Relaxed crystal structures

KAlF4 (Cmcm), relaxed in r2SCAN:
{"group": "Cmcm", "cell": {"a": 3.691, "b": 12.235, "c": 7.262}, "sites": [["K", "4c", 0, 0.7282, 0.25], ["Al", "4a", 0, 0, 0], ["F", "4b", 0, 0.5, 0], ["F", "4c", 0, -0.0263, 0.25], ["F", "8f", 0, 0.1419, 1.0386]]}

LiAlF4 (F-43m), relaxed in r2SCAN:
{"group": "F-43m", "cell": {"a": 8.133}, "sites": [["Li", "4a", 0, 0, 0], ["Al", "4c", 0.25, 0.25, 0.25], ["F", "16e", 0.1309, 0.1309, 0.1309]]}

LiAlF4 (Cccm), relaxed in r2SCAN:
{"group": "Cccm", "cell": {"a": 4.85, "b": 11.333, "c": 5.188}, "sites": [["Li", "4a", 0, 0, 0.25], ["Al", "4e", 0.25, 0.25, 0], ["F", "8l", 0.1413, 0.0997, 0], ["F", "8h", 0, 0.2851, 0.25]]}

LiAlF4 (Imm2), relaxed in r2SCAN:
{"group": "Imm2", "cell": {"a": 6.03, "b": 3.63, "c": 8.735}, "sites": [["Al", "2a", 0, 0, 0], ["Li", "2b", 0, 0.5, 0.2936], ["F", "2b", 0, 0.5, 0.0137], ["F", "2a", 0, 0, 0.1987], ["F", "4c", 0.2418, 0, 0.9009]]}

LiAlF4 (C2/c), relaxed in r2SCAN:
{"group": "I2/a", "cell": {"a": 4.892, "b": 11.568, "c": 5.141, "beta": 67.15}, "sites": [["Al", "4e", 0.25, 0.065, 0], ["Li", "4e", 0.25, 0.3087, 0], ["F", "8f", -0.0102, 0.9501, 0.2001], ["F", "8f", 0.4473, 0.1716, 0.76]]}

LiBeAlF6 (P1), relaxed in r2SCAN:
{"group": "P1", "cell": {"a": 4.88, "b": 5.644, "c": 4.988, "alpha": 97.6, "beta": 76.68, "gamma": 123.42}, "sites": [["Li", "1a", 0.47, 0, 0], ["Al", "1a", 0.6677, 0.6147, 0.3001], ["Be", "1a", 0.0075, 0.5183, 0.6998], ["F", "1a", 0.4184, 0.2691, 0.2167], ["F", "1a", 0.6471, 0.8587, 0.1587], ["F", "1a", 0.3742, 0.5933, 0.6076], ["F", "1a", 0.9518, 0.6856, 0.5053], ["F", "1a", 0.7482, 0.2129, 0.7001], ["F", "1a", 0.0071, 0.6639, 0.997]]}

LiAlF4 (C2/m), relaxed in r2SCAN:
{"group": "C2/m", "cell": {"a": 9.074, "b": 5.976, "c": 8.224, "beta": 119.47}, "sites": [["Al", "4i", 0.8912, 0, 0.7991], ["Li", "4i", 0.1629, 0, 0.6442], ["F", "4i", 0.1093, 0, -0.0304], ["F", "4i", 0.9442, 0, 0.6211], ["F", "8j", 0.7798, 0.2419, 0.7368]]}

LiAlF4 (Cccm), relaxed in PBE0:
{"group": "Cccm", "cell": {"a": 4.895, "b": 11.305, "c": 5.191}, "sites": [["Li", "4a", 0, 0, 0.25], ["Al", "4e", 0.25, 0.25, 0], ["F", "8l", 0.1487, 0.0984, 0], ["F", "8h", 0, 0.2828, 0.25]]}

LiAlF4 (F-43m), relaxed in PBE0:
{"group": "F-43m", "cell": {"a": 8.153}, "sites": [["Li", "4a", 0, 0, 0], ["Al", "4c", 0.25, 0.25, 0.25], ["F", "16e", 0.1313, 0.1313, 0.1313]]}

LiAlF4 (P4/mmm), relaxed in r2SCAN:
{"group": "P4/mmm", "cell": {"a": 3.626, "c": 6.934}, "sites": [["Al", "1a", 0, 0, 0], ["Li", "1b", 0, 0, 0.5], ["F", "2f", 0, 0.5, 0], ["F", "2g", 0, 0, 0.2577]]}
